Relaxed surfaces of Y2IrGaW2O12 (P21)

Miller indices refer to the conventional cell with roughly a = 5.2 Å, b = 7.3 Å, c = 11.0 Å, beta = 90.9°. A slab's termination, or an adsorbate's site, needn't be the most stable one. Unless it was free, the lattice is the bulk crystal's, which may come from another functional.

A (103) slab with H2O added as an adsorbate (Ga6H2Ir6O73W12Y12), relaxed in r2SCAN with the first 34 atoms held:
111
Lattice="7.3487 0 0 0 19.1433 0 0 0 24.1727" pbc="T T F"
O 0.762 2.575 6.413
O 6.547 10.721 6.427
O 3.817 5.395 6.969
O 7.041 5.459 6.96
O 1.946 17.331 7.001
O 4.154 18.838 7.139
O 5.316 7.64 7.221
Y 1.647 4.491 7.285
O 7.169 19.048 7.271
O 1.813 6.818 7.436
O 0.213 15.07 7.373
O 3.495 15.231 7.355
Ir 0.053 17.054 7.503
O 5.574 2.175 7.587
Ga 7.218 7.177 7.652
O 1.673 11.267 7.69
Y 1.82 13.631 7.711
W 3.601 17.162 7.667
W 0.139 1.566 7.776
W 3.687 7.095 7.83
O 5.471 16.668 7.801
W 7.125 10.668 8.033
Ga 3.932 1.326 8.062
O 1.999 1.113 8.235
Y 5.532 4.373 8.2
Y 5.55 14.489 8.252
O 3.183 8.802 8.449
O 0.334 8.902 8.361
Ir 3.531 10.784 8.383
O 6.958 12.645 8.357
O 3.922 12.801 8.494
O 3.41 3.383 8.802
O 0.34 3.496 8.767
O 5.451 10.376 8.903
O 4.075 6.301 9.389
O 6.791 6.415 9.411
O 3.24 17.434 9.409
O 0.529 17.467 9.383
O 7.138 1.175 9.745
O 4.07 1.082 9.92
O 1.851 13.397 9.888
O 0.276 10.921 10.243
O 4.166 14.837 10.193
Y 1.91 0.142 10.304
O 5.516 3.492 10.342
O 3.352 11.091 10.318
Ir 7.313 12.928 10.341
O 6.894 14.911 10.291
Y 1.841 9.285 10.46
W 3.627 13.116 10.535
Ga 0.088 2.961 10.561
W 3.685 3.029 10.701
O 1.729 6.99 10.788
O 5.587 17.193 10.793
O 1.91 2.352 10.9
O 5.401 12.546 10.875
W 0.002 16.523 10.988
W 7.311 6.41 11.134
Ga 3.761 16.58 11.111
Y 5.515 10.241 11.21
Ir 3.641 6.616 11.323
O 1.834 16.056 11.328
Y 5.572 0.285 11.381
O 3.211 4.639 11.389
O 7.036 8.448 11.35
O 3.954 8.625 11.425
O 0.491 4.688 11.483
O 5.529 6.153 11.763
O 0.396 18.447 11.754
O 3.467 18.364 11.969
O 4.208 2.14 12.289
O 6.896 2.103 12.299
O 3.107 13.11 12.258
O 0.397 13.231 12.283
O 1.784 9.147 12.772
O 4.023 16.027 12.9
O 7.092 16.17 12.892
O 0.261 6.717 13.171
O 6.867 10.718 13.22
O 3.284 6.879 13.313
Ir 7.213 8.734 13.289
O 4.014 10.622 13.311
Y 1.909 5.002 13.408
Y 1.863 15.141 13.466
O 5.665 18.422 13.451
W 3.458 8.851 13.64
Ga 0.264 18.168 13.604
W 0.021 12.419 13.84
O 1.814 2.809 13.908
Y 5.501 5.883 13.931
W 3.831 17.935 13.914
W 7.292 2.349 14.027
O 5.352 8.255 13.98
Ga 3.548 12.34 14.016
O 1.917 17.333 14.099
O 3.935 4.435 14.201
O 5.499 12.696 14.24
Ir 3.752 2.413 14.266
O 7.189 4.272 14.316
Y 5.341 15.011 14.363
O 3.501 0.429 14.52
O 0.491 0.655 14.535
O 1.648 11.877 14.453
O 0.153 14.122 14.705
O 3.376 14.057 14.707
O 5.671 2.16 14.824
O 2.883 8.803 15.249
O 4.454 16.909 15.264
O 3.441 2.494 16.341
H 3.132 1.589 16.514
H 4.366 2.501 16.644

A (103) slab with H2O added as an adsorbate (Ga6H2Ir6O73W12Y12), relaxed in r2SCAN with the first 34 atoms held:
111
Lattice="7.3487 0 0 0 19.1433 0 0 0 24.1727" pbc="T T F"
O 0.762 2.575 6.413
O 6.547 10.721 6.427
O 3.817 5.395 6.969
O 7.041 5.459 6.96
O 1.946 17.331 7.001
O 4.154 18.838 7.139
O 5.316 7.64 7.221
Y 1.647 4.491 7.285
O 7.169 19.048 7.271
O 1.813 6.818 7.436
O 0.213 15.07 7.373
O 3.495 15.231 7.355
Ir 0.053 17.054 7.503
O 5.574 2.175 7.587
Ga 7.218 7.177 7.652
O 1.673 11.267 7.69
Y 1.82 13.631 7.711
W 3.601 17.162 7.667
W 0.139 1.566 7.776
W 3.687 7.095 7.83
O 5.471 16.668 7.801
W 7.125 10.668 8.033
Ga 3.932 1.326 8.062
O 1.999 1.113 8.235
Y 5.532 4.373 8.2
Y 5.55 14.489 8.252
O 3.183 8.802 8.449
O 0.334 8.902 8.361
Ir 3.531 10.784 8.383
O 6.958 12.645 8.357
O 3.922 12.801 8.494
O 3.41 3.383 8.802
O 0.34 3.496 8.767
O 5.451 10.376 8.903
O 4.067 6.299 9.391
O 6.779 6.421 9.422
O 3.24 17.433 9.405
O 0.533 17.473 9.383
O 7.141 1.178 9.736
O 4.073 1.089 9.915
O 1.85 13.392 9.887
O 0.277 10.919 10.243
O 4.165 14.836 10.191
Y 1.91 0.126 10.3
O 5.507 3.489 10.349
O 3.354 11.086 10.32
Ir 7.314 12.93 10.341
O 6.889 14.911 10.268
Y 1.837 9.28 10.458
W 3.626 13.118 10.535
Ga 0.085 2.963 10.563
W 3.673 3.023 10.679
O 1.716 6.991 10.814
O 5.59 17.184 10.779
O 1.913 2.354 10.888
O 5.4 12.549 10.874
W 0 16.513 10.991
Ga 3.762 16.575 11.107
W 7.278 6.417 11.151
Y 5.52 10.255 11.205
Ir 3.636 6.607 11.335
O 7.035 8.46 11.348
O 1.835 16.049 11.319
Y 5.587 0.27 11.366
O 3.223 4.626 11.405
O 3.943 8.621 11.432
O 0.485 4.699 11.484
O 5.521 6.164 11.808
O 0.4 18.447 11.754
O 3.468 18.356 11.934
O 4.203 2.042 12.276
O 6.911 2.107 12.265
O 3.104 13.128 12.257
O 0.396 13.255 12.282
O 1.797 9.178 12.798
O 4.014 16.041 12.903
O 7.085 16.154 12.868
O 0.25 6.744 13.193
O 6.866 10.749 13.21
O 3.295 6.89 13.312
Ir 7.226 8.768 13.279
O 4.008 10.654 13.307
Y 1.875 5.051 13.405
O 5.675 18.422 13.435
Y 1.857 15.169 13.466
W 3.485 8.874 13.611
Ga 0.256 18.219 13.612
O 1.797 2.863 13.84
W 0.013 12.452 13.842
O 5.358 8.322 13.888
W 3.813 17.972 13.892
W 7.279 2.379 14.003
Ga 3.54 12.374 14.018
Y 5.496 5.91 14.053
O 1.899 17.367 14.085
Ir 3.726 2.488 14.152
O 5.49 12.724 14.238
O 7.188 4.303 14.339
O 3.863 4.453 14.332
O 3.497 0.491 14.391
Y 5.325 15.054 14.383
O 0.474 0.703 14.544
O 1.639 11.902 14.458
O 5.618 2.221 14.663
O 3.368 14.087 14.714
O 0.145 14.151 14.706
O 3.015 8.729 15.273
O 4.437 16.964 15.258
H 4.149 7.541 16.031
O 4.717 6.746 16.171
H 4.199 6.147 16.718

A (103) slab with H2O added as an adsorbate (Ga6H2Ir6O73W12Y12), relaxed in r2SCAN with the first 34 atoms held:
111
Lattice="7.3487 0 0 0 19.1433 0 0 0 24.1727" pbc="T T F"
O 0.762 2.575 6.413
O 6.547 10.721 6.427
O 3.817 5.395 6.969
O 7.041 5.459 6.96
O 1.946 17.331 7.001
O 4.154 18.838 7.139
O 5.316 7.64 7.221
Y 1.647 4.491 7.285
O 7.169 19.048 7.271
O 1.813 6.818 7.436
O 0.213 15.07 7.373
O 3.495 15.231 7.355
Ir 0.053 17.054 7.503
O 5.574 2.175 7.587
Ga 7.218 7.177 7.652
O 1.673 11.267 7.69
Y 1.82 13.631 7.711
W 3.601 17.162 7.667
W 0.139 1.566 7.776
W 3.687 7.095 7.83
O 5.471 16.668 7.801
W 7.125 10.668 8.033
Ga 3.932 1.326 8.062
O 1.999 1.113 8.235
Y 5.532 4.373 8.2
Y 5.55 14.489 8.252
O 3.183 8.802 8.449
O 0.334 8.902 8.361
Ir 3.531 10.784 8.383
O 6.958 12.645 8.357
O 3.922 12.801 8.494
O 3.41 3.383 8.802
O 0.34 3.496 8.767
O 5.451 10.376 8.903
O 4.066 6.301 9.392
O 6.774 6.398 9.408
O 3.238 17.432 9.406
O 0.533 17.473 9.382
O 7.144 1.184 9.737
O 4.071 1.091 9.919
O 1.852 13.392 9.887
O 0.274 10.92 10.249
O 4.166 14.832 10.195
Y 1.908 0.134 10.301
O 5.507 3.486 10.349
O 3.354 11.083 10.32
Ir 7.315 12.929 10.34
O 6.893 14.91 10.272
Y 1.824 9.286 10.469
W 3.628 13.111 10.535
Ga 0.091 2.985 10.568
W 3.676 3.027 10.679
O 1.722 7.002 10.808
O 5.589 17.186 10.779
O 1.914 2.358 10.895
O 5.402 12.544 10.876
W -0.001 16.516 10.989
W 7.282 6.462 11.131
Ga 3.761 16.576 11.107
Y 5.536 10.238 11.209
Ir 3.635 6.608 11.333
O 6.979 8.433 11.336
O 1.833 16.05 11.322
Y 5.588 0.277 11.366
O 3.217 4.631 11.393
O 3.94 8.624 11.45
O 0.481 4.725 11.478
O 5.519 6.125 11.8
O 0.399 18.445 11.751
O 3.467 18.359 11.936
O 4.207 2.062 12.287
O 6.916 2.107 12.266
O 3.104 13.108 12.258
O 0.404 13.247 12.277
O 1.805 9.162 12.771
O 4.015 16.038 12.901
O 7.084 16.158 12.872
O 0.261 6.728 13.205
O 6.883 10.737 13.241
O 3.279 6.882 13.317
Ir 7.262 8.751 13.33
O 4.019 10.639 13.317
Y 1.864 5.045 13.402
O 5.672 18.427 13.433
Y 1.859 15.174 13.469
W 3.507 8.856 13.614
Ga 0.258 18.211 13.608
W 0.013 12.453 13.838
O 1.795 2.865 13.871
O 5.332 8.282 13.912
W 3.816 17.975 13.892
W 7.275 2.37 14.006
Y 5.51 5.893 13.965
Ga 3.535 12.361 14.015
O 1.903 17.364 14.085
Ir 3.726 2.484 14.167
O 5.496 12.717 14.24
O 7.166 4.296 14.325
O 3.89 4.464 14.292
O 3.492 0.488 14.403
Y 5.325 15.054 14.378
O 0.478 0.693 14.535
O 1.627 11.884 14.493
O 5.618 2.199 14.671
O 3.37 14.073 14.709
O 0.148 14.152 14.703
O 2.884 8.803 15.244
O 4.44 16.959 15.254
H 1.356 8.912 15.426
O 0.345 8.963 15.366
H 0.127 9.863 15.642

A (103) slab with H2O added as an adsorbate (Ga6H2Ir6O73W12Y12), relaxed in r2SCAN with the first 34 atoms held:
111
Lattice="7.3487 0 0 0 19.1433 0 0 0 24.1727" pbc="T T F"
O 0.762 2.575 6.413
O 6.547 10.721 6.427
O 3.817 5.395 6.969
O 7.041 5.459 6.96
O 1.946 17.331 7.001
O 4.154 18.838 7.139
O 5.316 7.64 7.221
Y 1.647 4.491 7.285
O 7.169 19.048 7.271
O 1.813 6.818 7.436
O 0.213 15.07 7.373
O 3.495 15.231 7.355
Ir 0.053 17.054 7.503
O 5.574 2.175 7.587
Ga 7.218 7.177 7.652
O 1.673 11.267 7.69
Y 1.82 13.631 7.711
W 3.601 17.162 7.667
W 0.139 1.566 7.776
W 3.687 7.095 7.83
O 5.471 16.668 7.801
W 7.125 10.668 8.033
Ga 3.932 1.326 8.062
O 1.999 1.113 8.235
Y 5.532 4.373 8.2
Y 5.55 14.489 8.252
O 3.183 8.802 8.449
O 0.334 8.902 8.361
Ir 3.531 10.784 8.383
O 6.958 12.645 8.357
O 3.922 12.801 8.494
O 3.41 3.383 8.802
O 0.34 3.496 8.767
O 5.451 10.376 8.903
O 4.065 6.302 9.393
O 6.772 6.399 9.408
O 3.239 17.433 9.406
O 0.533 17.473 9.382
O 7.144 1.184 9.738
O 4.071 1.091 9.919
O 1.852 13.391 9.887
O 0.274 10.919 10.249
O 4.166 14.832 10.194
Y 1.909 0.134 10.301
O 5.507 3.486 10.349
O 3.353 11.083 10.319
Ir 7.315 12.929 10.34
O 6.893 14.91 10.273
Y 1.823 9.286 10.467
W 3.628 13.111 10.534
Ga 0.091 2.984 10.568
W 3.676 3.027 10.679
O 1.72 7.002 10.806
O 5.59 17.185 10.779
O 1.915 2.358 10.895
O 5.402 12.543 10.875
W 0.001 16.515 10.989
W 7.281 6.461 11.131
Ga 3.762 16.576 11.107
Y 5.536 10.238 11.212
Ir 3.633 6.609 11.334
O 6.978 8.435 11.337
O 1.834 16.049 11.322
Y 5.589 0.276 11.366
O 3.216 4.632 11.392
O 0.479 4.724 11.477
O 3.939 8.624 11.451
O 5.517 6.127 11.799
O 0.4 18.444 11.751
O 3.468 18.359 11.936
O 4.208 2.062 12.287
O 6.916 2.105 12.266
O 3.105 13.112 12.257
O 0.402 13.244 12.277
O 1.801 9.157 12.769
O 4.017 16.039 12.9
O 7.085 16.157 12.873
O 0.259 6.723 13.202
O 6.884 10.733 13.249
O 3.275 6.884 13.319
Ir 7.26 8.742 13.333
O 4.022 10.638 13.305
Y 1.864 5.043 13.401
O 5.673 18.427 13.432
Y 1.862 15.172 13.47
W 3.503 8.858 13.613
Ga 0.259 18.209 13.608
W 0.02 12.449 13.838
O 1.795 2.864 13.872
O 5.328 8.278 13.921
W 3.817 17.974 13.892
W 7.275 2.368 14.006
Y 5.508 5.892 13.964
Ga 3.544 12.364 14.011
O 1.904 17.362 14.085
Ir 3.726 2.482 14.167
O 5.498 12.716 14.24
O 7.166 4.294 14.324
O 3.889 4.463 14.291
O 3.493 0.487 14.403
Y 5.329 15.053 14.377
O 0.478 0.691 14.536
O 1.642 11.891 14.478
O 5.618 2.198 14.67
O 0.151 14.147 14.705
O 3.374 14.076 14.709
O 2.872 8.825 15.24
O 4.443 16.959 15.254
O 0.327 8.906 15.376
H 1.339 8.942 15.449
H 7.344 9.746 15.717

A (103) slab with NH3 added as an adsorbate (Ga6H3Ir6NO72W12Y12), relaxed in r2SCAN with the first 34 atoms held:
112
Lattice="7.3487 0 0 0 19.1433 0 0 0 24.1727" pbc="T T F"
O 0.762 2.575 6.413
O 6.547 10.721 6.427
O 3.817 5.395 6.969
O 7.041 5.459 6.96
O 1.946 17.331 7.001
O 4.154 18.838 7.139
O 5.316 7.64 7.221
Y 1.647 4.491 7.285
O 7.169 19.048 7.271
O 1.813 6.818 7.436
O 0.213 15.07 7.373
O 3.495 15.231 7.355
Ir 0.053 17.054 7.503
O 5.574 2.175 7.587
Ga 7.218 7.177 7.652
O 1.673 11.267 7.69
Y 1.82 13.631 7.711
W 3.601 17.162 7.667
W 0.139 1.566 7.776
W 3.687 7.095 7.83
O 5.471 16.668 7.801
W 7.125 10.668 8.033
Ga 3.932 1.326 8.062
O 1.999 1.113 8.235
Y 5.532 4.373 8.2
Y 5.55 14.489 8.252
O 3.183 8.802 8.449
O 0.334 8.902 8.361
Ir 3.531 10.784 8.383
O 6.958 12.645 8.357
O 3.922 12.801 8.494
O 3.41 3.383 8.802
O 0.34 3.496 8.767
O 5.451 10.376 8.903
O 4.073 6.299 9.388
O 6.786 6.418 9.411
O 3.239 17.434 9.408
O 0.53 17.467 9.383
O 7.139 1.176 9.744
O 4.069 1.083 9.918
O 1.85 13.395 9.888
O 0.276 10.92 10.244
O 4.165 14.837 10.193
Y 1.911 0.144 10.305
O 5.517 3.496 10.341
O 3.352 11.09 10.319
Ir 7.312 12.928 10.341
O 6.892 14.911 10.287
Y 1.841 9.285 10.458
W 3.626 13.117 10.535
Ga 0.091 2.961 10.558
W 3.691 3.023 10.711
O 1.725 6.99 10.789
O 5.587 17.191 10.79
O 1.911 2.355 10.907
O 5.399 12.545 10.875
W 0 16.524 10.987
W 7.305 6.414 11.132
Ga 3.757 16.582 11.11
Y 5.515 10.245 11.21
Ir 3.637 6.617 11.321
O 1.833 16.054 11.327
Y 5.57 0.288 11.381
O 3.215 4.635 11.413
O 7.034 8.45 11.35
O 3.951 8.628 11.433
O 0.487 4.692 11.479
O 5.524 6.152 11.763
O 0.397 18.446 11.753
O 3.467 18.367 11.961
O 4.212 2.144 12.285
O 6.901 2.103 12.293
O 3.108 13.112 12.259
O 0.396 13.23 12.282
O 1.777 9.15 12.776
O 4.019 16.031 12.899
O 7.091 16.166 12.888
O 0.253 6.719 13.174
O 6.862 10.72 13.224
O 3.28 6.88 13.309
Ir 7.204 8.735 13.29
O 4.01 10.623 13.32
Y 1.898 5.013 13.398
O 5.669 18.422 13.445
Y 1.864 15.148 13.466
W 3.45 8.855 13.64
Ga 0.261 18.177 13.604
W 0.018 12.424 13.84
Y 5.481 5.886 13.927
W 3.827 17.944 13.911
W 7.274 2.354 14.025
O 1.797 2.838 13.962
O 5.349 8.252 13.986
Ga 3.546 12.347 14.018
O 1.915 17.341 14.099
O 5.496 12.701 14.239
Ir 3.732 2.43 14.323
O 7.159 4.281 14.305
O 3.89 4.463 14.31
Y 5.337 15.022 14.361
O 3.51 0.44 14.492
O 0.492 0.666 14.538
O 1.644 11.881 14.455
O 0.151 14.127 14.703
O 3.374 14.063 14.711
O 5.662 2.161 14.814
O 2.879 8.79 15.251
O 4.459 16.92 15.262
N 3.362 2.566 16.311
H 2.557 1.999 16.567
H 3.203 3.534 16.584
H 4.177 2.214 16.808

A (103) slab with NH3 added as an adsorbate (Ga6H3Ir6NO72W12Y12), relaxed in r2SCAN with the first 34 atoms held:
112
Lattice="7.3487 0 0 0 19.1433 0 0 0 24.1727" pbc="T T F"
O 0.762 2.575 6.413
O 6.547 10.721 6.427
O 3.817 5.395 6.969
O 7.041 5.459 6.96
O 1.946 17.331 7.001
O 4.154 18.838 7.139
O 5.316 7.64 7.221
Y 1.647 4.491 7.285
O 7.169 19.048 7.271
O 1.813 6.818 7.436
O 0.213 15.07 7.373
O 3.495 15.231 7.355
Ir 0.053 17.054 7.503
O 5.574 2.175 7.587
Ga 7.218 7.177 7.652
O 1.673 11.267 7.69
Y 1.82 13.631 7.711
W 3.601 17.162 7.667
W 0.139 1.566 7.776
W 3.687 7.095 7.83
O 5.471 16.668 7.801
W 7.125 10.668 8.033
Ga 3.932 1.326 8.062
O 1.999 1.113 8.235
Y 5.532 4.373 8.2
Y 5.55 14.489 8.252
O 3.183 8.802 8.449
O 0.334 8.902 8.361
Ir 3.531 10.784 8.383
O 6.958 12.645 8.357
O 3.922 12.801 8.494
O 3.41 3.383 8.802
O 0.34 3.496 8.767
O 5.451 10.376 8.903
O 4.067 6.3 9.393
O 6.784 6.42 9.421
O 3.24 17.434 9.406
O 0.533 17.474 9.383
O 7.142 1.179 9.736
O 4.073 1.09 9.916
O 1.85 13.393 9.887
O 0.276 10.919 10.243
O 4.164 14.836 10.191
Y 1.911 0.128 10.299
O 5.507 3.492 10.349
O 3.354 11.087 10.32
Ir 7.314 12.929 10.341
O 6.888 14.912 10.27
Y 1.838 9.281 10.46
W 3.625 13.117 10.535
Ga 0.085 2.967 10.563
W 3.673 3.025 10.678
O 1.72 6.992 10.817
O 5.59 17.186 10.779
O 1.914 2.357 10.888
O 5.4 12.548 10.874
W 0 16.514 10.989
Ga 3.76 16.575 11.106
W 7.282 6.419 11.15
Y 5.517 10.252 11.208
Ir 3.64 6.611 11.336
O 7.039 8.461 11.349
O 1.834 16.049 11.318
Y 5.587 0.272 11.366
O 3.224 4.628 11.403
O 3.942 8.623 11.434
O 0.484 4.699 11.487
O 5.525 6.174 11.797
O 0.399 18.45 11.752
O 3.466 18.356 11.935
O 4.205 2.045 12.278
O 6.91 2.108 12.265
O 3.103 13.126 12.257
O 0.394 13.252 12.283
O 1.792 9.175 12.792
O 4.013 16.04 12.901
O 7.09 16.163 12.871
O 0.249 6.744 13.197
O 6.865 10.748 13.211
O 3.298 6.892 13.317
Ir 7.221 8.769 13.281
O 4.001 10.652 13.311
Y 1.877 5.055 13.411
O 5.674 18.419 13.436
Y 1.857 15.169 13.464
W 3.474 8.871 13.627
Ga 0.254 18.214 13.609
O 1.799 2.862 13.842
W 0.011 12.451 13.843
O 5.355 8.327 13.916
W 3.812 17.972 13.892
W 7.282 2.377 14.003
Y 5.504 5.898 14.048
Ga 3.537 12.37 14.016
O 1.899 17.366 14.087
Ir 3.728 2.487 14.153
O 5.49 12.723 14.244
O 7.194 4.302 14.347
O 3.864 4.458 14.332
O 3.499 0.492 14.39
Y 5.325 15.054 14.379
O 0.477 0.7 14.541
O 1.635 11.903 14.466
O 5.621 2.223 14.666
O 3.368 14.085 14.712
O 0.144 14.154 14.703
O 2.971 8.749 15.271
O 4.435 16.962 15.258
H 4.28 7.42 16.217
N 4.999 6.703 16.36
H 5.745 7.151 16.88
H 4.604 5.989 16.964

A (103) slab with NH3 added as an adsorbate (Ga6H3Ir6NO72W12Y12), relaxed in r2SCAN with the first 34 atoms held:
112
Lattice="7.3487 0 0 0 19.1433 0 0 0 24.1727" pbc="T T F"
O 0.762 2.575 6.413
O 6.547 10.721 6.427
O 3.817 5.395 6.969
O 7.041 5.459 6.96
O 1.946 17.331 7.001
O 4.154 18.838 7.139
O 5.316 7.64 7.221
Y 1.647 4.491 7.285
O 7.169 19.048 7.271
O 1.813 6.818 7.436
O 0.213 15.07 7.373
O 3.495 15.231 7.355
Ir 0.053 17.054 7.503
O 5.574 2.175 7.587
Ga 7.218 7.177 7.652
O 1.673 11.267 7.69
Y 1.82 13.631 7.711
W 3.601 17.162 7.667
W 0.139 1.566 7.776
W 3.687 7.095 7.83
O 5.471 16.668 7.801
W 7.125 10.668 8.033
Ga 3.932 1.326 8.062
O 1.999 1.113 8.235
Y 5.532 4.373 8.2
Y 5.55 14.489 8.252
O 3.183 8.802 8.449
O 0.334 8.902 8.361
Ir 3.531 10.784 8.383
O 6.958 12.645 8.357
O 3.922 12.801 8.494
O 3.41 3.383 8.802
O 0.34 3.496 8.767
O 5.451 10.376 8.903
O 4.069 6.301 9.392
O 6.781 6.385 9.404
O 3.236 17.432 9.405
O 0.529 17.478 9.382
O 7.144 1.187 9.738
O 4.068 1.091 9.918
O 1.852 13.394 9.887
O 0.278 10.922 10.246
O 4.164 14.831 10.198
Y 1.905 0.137 10.302
O 3.353 11.083 10.32
Ir 7.314 12.932 10.339
O 6.89 14.912 10.271
O 5.507 3.486 10.35
Y 1.828 9.289 10.482
W 3.628 13.109 10.535
Ga 0.092 2.995 10.571
W 3.675 3.029 10.679
O 1.728 7.006 10.815
O 5.584 17.188 10.779
O 1.913 2.361 10.896
O 5.403 12.544 10.874
W 7.344 16.519 10.986
W 7.282 6.481 11.127
Ga 3.757 16.575 11.105
Y 5.535 10.229 11.206
Ir 3.637 6.611 11.332
O 6.985 8.427 11.316
O 1.828 16.051 11.321
Y 5.587 0.28 11.364
O 3.218 4.633 11.392
O 0.479 4.735 11.484
O 3.946 8.624 11.452
O 5.522 6.126 11.787
O 0.395 18.448 11.751
O 3.462 18.358 11.935
O 4.204 2.059 12.286
O 6.913 2.109 12.266
O 3.1 13.092 12.258
O 0.407 13.265 12.275
O 1.806 9.174 12.798
O 4.007 16.036 12.899
O 7.079 16.165 12.872
O 0.257 6.735 13.226
O 6.869 10.757 13.201
O 3.275 6.879 13.313
Ir 7.254 8.768 13.349
Y 1.85 5.046 13.395
O 4.015 10.631 13.363
O 5.665 18.428 13.432
Y 1.851 15.178 13.465
W 3.494 8.844 13.648
Ga 0.251 18.209 13.607
W 7.346 12.465 13.829
O 1.785 2.864 13.87
Y 5.497 5.881 13.941
O 5.341 8.254 13.949
W 3.81 17.978 13.889
W 7.267 2.368 14.008
Ga 3.526 12.355 14.017
O 1.897 17.365 14.085
Ir 3.715 2.486 14.164
O 5.49 12.725 14.242
O 7.159 4.294 14.335
O 3.87 4.463 14.302
O 3.483 0.49 14.399
Y 5.313 15.057 14.377
O 0.468 0.691 14.539
O 1.595 11.873 14.512
O 5.608 2.2 14.666
O 3.355 14.064 14.709
O 0.14 14.16 14.699
O 2.942 8.748 15.282
N 0.259 9.15 15.336
O 4.431 16.96 15.253
H 0.637 10.099 15.408
H 1.001 8.564 15.719
H 6.755 9.084 15.885

A (103) slab with NH3 added as an adsorbate (Ga6H3Ir6NO72W12Y12), relaxed in r2SCAN with the first 34 atoms held:
112
Lattice="7.3487 0 0 0 19.1433 0 0 0 24.1727" pbc="T T F"
O 0.762 2.575 6.413
O 6.547 10.721 6.427
O 3.817 5.395 6.969
O 7.041 5.459 6.96
O 1.946 17.331 7.001
O 4.154 18.838 7.139
O 5.316 7.64 7.221
Y 1.647 4.491 7.285
O 7.169 19.048 7.271
O 1.813 6.818 7.436
O 0.213 15.07 7.373
O 3.495 15.231 7.355
Ir 0.053 17.054 7.503
O 5.574 2.175 7.587
Ga 7.218 7.177 7.652
O 1.673 11.267 7.69
Y 1.82 13.631 7.711
W 3.601 17.162 7.667
W 0.139 1.566 7.776
W 3.687 7.095 7.83
O 5.471 16.668 7.801
W 7.125 10.668 8.033
Ga 3.932 1.326 8.062
O 1.999 1.113 8.235
Y 5.532 4.373 8.2
Y 5.55 14.489 8.252
O 3.183 8.802 8.449
O 0.334 8.902 8.361
Ir 3.531 10.784 8.383
O 6.958 12.645 8.357
O 3.922 12.801 8.494
O 3.41 3.383 8.802
O 0.34 3.496 8.767
O 5.451 10.376 8.903
O 4.067 6.301 9.393
O 6.78 6.388 9.404
O 3.237 17.433 9.405
O 0.531 17.475 9.382
O 7.145 1.186 9.738
O 4.068 1.091 9.919
O 1.853 13.393 9.887
O 0.276 10.922 10.249
O 4.166 14.831 10.196
Y 1.907 0.137 10.302
O 3.354 11.082 10.32
Ir 7.315 12.931 10.338
O 6.892 14.912 10.272
O 5.506 3.486 10.351
Y 1.825 9.289 10.485
W 3.63 13.109 10.534
Ga 0.092 2.994 10.571
W 3.674 3.029 10.679
O 1.725 7.006 10.816
O 5.587 17.187 10.778
O 1.913 2.361 10.897
O 5.404 12.542 10.874
W 7.347 16.518 10.986
W 7.281 6.481 11.128
Ga 3.759 16.576 11.104
Y 5.536 10.23 11.21
Ir 3.633 6.611 11.332
O 6.99 8.432 11.323
O 1.832 16.049 11.32
Y 5.587 0.279 11.364
O 3.216 4.633 11.393
O 0.477 4.734 11.481
O 3.941 8.624 11.453
O 5.518 6.126 11.78
O 0.397 18.446 11.751
O 3.464 18.358 11.935
O 4.203 2.06 12.287
O 6.912 2.106 12.266
O 3.107 13.098 12.258
O 0.405 13.258 12.273
O 1.803 9.168 12.809
O 4.012 16.037 12.898
O 7.083 16.162 12.873
O 0.248 6.726 13.224
O 6.875 10.747 13.227
O 3.267 6.879 13.315
O 4.025 10.627 13.346
Y 1.845 5.043 13.396
Ir 7.248 8.757 13.361
O 5.667 18.427 13.431
Y 1.859 15.174 13.465
W 3.494 8.846 13.644
Ga 0.253 18.204 13.606
W 0.013 12.46 13.83
O 1.782 2.861 13.872
Y 5.487 5.868 13.93
O 5.335 8.236 13.94
W 3.813 17.974 13.889
W 7.265 2.362 14.009
Ga 3.539 12.358 14.014
O 1.9 17.361 14.085
Ir 3.712 2.48 14.165
O 5.497 12.722 14.244
O 7.154 4.288 14.334
O 3.862 4.459 14.303
O 3.484 0.486 14.401
Y 5.323 15.056 14.375
O 0.467 0.686 14.54
O 1.623 11.889 14.488
O 5.605 2.194 14.665
O 3.368 14.071 14.708
O 0.147 14.155 14.702
O 2.952 8.773 15.288
O 4.438 16.958 15.253
N 0.223 9.085 15.362
H 1.217 8.938 15.591
H 0.013 10.058 15.578
H 6.979 8.519 15.962
